Relaxed structures from a DFT study of one Hf atom on free-standing monolayer 1T-PtSe2 with one Se vacancy in the upper face

They can include metastable forms and reference structures, such as a clean host or a free molecule. Learned potentials proposed many of the starting structures, and made any amorphous part.

A slab (HfPt16Se31), relaxed in r2SCAN+rVV10:
48
Lattice="14.737 0 0 -7.3685 12.7626 0 0 0 17" pbc="T T F"
Hf -0.002 0.001 6.526
Se -0.002 2.269 7.466
Se -5.407 11.63 7.465
Se 5.403 11.63 7.466
Se 3.924 2.268 7.57
Se 10.809 2.268 7.57
Se 7.366 8.23 7.57
Se 7.366 2.127 7.762
Se -1.832 5.336 7.789
Se 1.827 5.336 7.789
Se 5.523 5.32 7.762
Se 9.21 5.319 7.762
Se -3.665 8.512 7.789
Se -0.002 8.509 7.762
Se 3.661 8.512 7.789
Se -1.836 11.681 7.789
Se 1.832 11.681 7.789
Pt 1.825 1.056 8.745
Pt 12.908 1.056 8.745
Pt 7.366 10.654 8.745
Pt 5.514 1.073 9.068
Pt 9.219 1.073 9.069
Pt 3.684 4.242 9.068
Pt 11.049 4.242 9.068
Pt -0.002 4.289 9.139
Pt 7.366 4.255 9.082
Pt -1.84 7.448 9.105
Pt 1.836 7.448 9.105
Pt 5.537 7.451 9.068
Pt 9.196 7.451 9.068
Pt -3.658 10.62 9.139
Pt -0.002 10.632 9.105
Pt 3.653 10.62 9.139
Se 3.529 0.076 10.276
Se 11.204 0.076 10.276
Se 1.828 3.022 10.276
Se 12.905 3.022 10.276
Se 5.666 9.669 10.275
Se 9.067 9.669 10.275
Se 7.366 0.002 10.425
Se 5.519 3.189 10.4
Se 9.214 3.189 10.4
Se 3.683 6.382 10.425
Se 7.366 6.388 10.4
Se 11.049 6.382 10.425
Se -0.002 6.466 10.474
Se -1.772 9.531 10.474
Se 1.768 9.531 10.474

A slab (HfPt16Se31, net moment 2 μB), relaxed in r2SCAN+rVV10:
48
Lattice="14.737 0 0 -7.3685 12.7626 0 0 0 17" pbc="T T F"
Se -0.001 2.144 7.137
Se 3.904 2.256 7.085
Se 10.828 2.257 7.082
Se 7.366 8.252 7.083
Se -5.515 11.693 7.139
Se 5.511 11.692 7.137
Se -1.855 5.32 7.228
Se 1.852 5.319 7.229
Se -3.692 8.5 7.229
Se -0.002 8.51 7.218
Se 3.687 8.499 7.228
Se -1.838 11.71 7.23
Se 1.834 11.71 7.228
Se 7.366 2.115 7.259
Se 5.513 5.325 7.259
Se 9.219 5.325 7.258
Pt 1.867 1.08 8.423
Pt 12.866 1.081 8.421
Pt 7.366 10.605 8.421
Pt -0.002 4.253 8.523
Pt -3.688 10.638 8.524
Pt 3.684 10.638 8.522
Pt 5.533 1.071 8.569
Pt 9.2 1.071 8.567
Pt 3.692 4.26 8.569
Pt 7.366 4.255 8.556
Pt 11.041 4.259 8.567
Pt -1.845 7.446 8.552
Pt 1.84 7.446 8.552
Pt 5.525 7.435 8.567
Pt 9.207 7.435 8.568
Pt -0.002 10.637 8.552
Hf 14.734 0.001 9.675
Se 3.619 0.002 9.848
Se 11.113 0.003 9.845
Se 1.81 3.137 9.847
Se 12.923 3.137 9.846
Se 5.557 9.627 9.846
Se 9.176 9.627 9.847
Se 5.526 3.193 9.892
Se 9.207 3.193 9.891
Se -3.667 6.393 9.918
Se -0.002 6.368 9.868
Se 3.663 6.394 9.918
Se 7.366 6.381 9.892
Se -1.856 9.58 9.869
Se 1.853 9.58 9.867
Se -0.002 12.742 9.918

A slab (HfPt16Se31, net moment 2 μB), relaxed in r2SCAN+rVV10:
48
Lattice="14.737 0 0 -7.3685 12.7626 0 0 0 17" pbc="T T F"
Se 7.374 8.242 6.966
Se -5.415 11.713 7.014
Se 5.429 11.695 7.036
Se 0.001 2.097 7.144
Se 3.733 2.138 7.19
Se 7.371 2.089 7.227
Se 11.01 2.131 7.192
Se -1.848 5.283 7.227
Se 1.852 5.283 7.227
Se 5.523 5.29 7.238
Se 9.217 5.29 7.239
Se -3.681 8.464 7.218
Se 0.001 8.463 7.228
Se 3.684 8.466 7.218
Se -1.861 11.656 7.221
Se 1.853 11.658 7.219
Pt 1.844 1.019 8.422
Pt 12.9 1.012 8.424
Hf 7.405 10.43 8.45
Pt 5.514 1.025 8.548
Pt 9.226 1.025 8.549
Pt 0.001 4.203 8.519
Pt 5.54 7.427 8.542
Pt 9.203 7.423 8.544
Pt -3.699 10.595 8.524
Pt -0.003 10.602 8.54
Pt 3.693 10.596 8.524
Pt 3.683 4.223 8.568
Pt 7.37 4.216 8.552
Pt 11.058 4.219 8.566
Pt -1.843 7.408 8.554
Pt 1.846 7.408 8.553
Se 1.813 3.086 9.831
Se 12.927 3.084 9.831
Pt 7.376 12.597 9.789
Se -3.751 12.726 9.826
Se 3.752 12.724 9.825
Se 5.529 3.148 9.881
Se 9.212 3.148 9.881
Se 0.002 6.33 9.878
Se 3.71 6.375 9.877
Se 7.37 6.352 9.875
Se 11.033 6.368 9.878
Se -1.859 9.55 9.865
Se 1.852 9.548 9.867
Se 0 12.722 9.87
Se -5.43 9.513 10.034
Se 5.447 9.533 10.006

A slab (HfPt16Se31), relaxed in r2SCAN+rVV10:
48
Lattice="14.737 0 0 -7.3685 12.7626 0 0 0 17" pbc="T T F"
Se -0.137 2.247 6.883
Se 10.772 2.239 6.9
Se 7.323 8.212 6.9
Se -5.492 11.524 6.884
Se -1.891 5.288 7.015
Se -3.737 8.486 7.016
Se 5.533 11.705 7.025
Se 9.114 5.266 7.065
Se -0.005 8.508 7.063
Se 3.666 8.5 7.092
Se 1.823 11.691 7.092
Se 7.239 2.096 7.192
Se 5.432 5.224 7.193
Se 1.863 5.308 7.173
Se -1.842 11.724 7.173
Se 3.498 2.022 7.567
Pt 12.853 1.096 8.303
Pt -1.879 7.426 8.341
Pt 7.374 10.588 8.303
Pt 9.185 1.058 8.41
Pt 10.998 4.233 8.366
Pt -0.057 4.292 8.401
Pt 5.507 7.429 8.41
Pt 9.163 7.412 8.367
Pt 1.826 7.462 8.436
Pt -3.682 10.571 8.402
Pt 0.004 10.616 8.437
Pt 3.696 10.644 8.39
Hf 0.685 0.399 8.503
Pt 7.316 4.226 8.483
Pt 5.516 0.995 8.638
Pt 3.618 4.283 8.64
Se 11.119 0.033 9.671
Se 9.201 3.176 9.747
Se 12.842 3.162 9.675
Se -0.07 6.4 9.71
Se 7.349 6.384 9.748
Se 11.032 6.371 9.696
Se -1.862 9.505 9.711
Se 9.157 9.544 9.676
Se 1.866 9.588 9.744
Se 5.587 9.617 9.67
Se 3.672 6.48 9.825
Se 0.077 12.706 9.824
Pt 2.456 1.42 9.911
Se 5.521 3.189 9.937
Se 1.641 3.646 10.118
Se -3.391 12.366 10.117
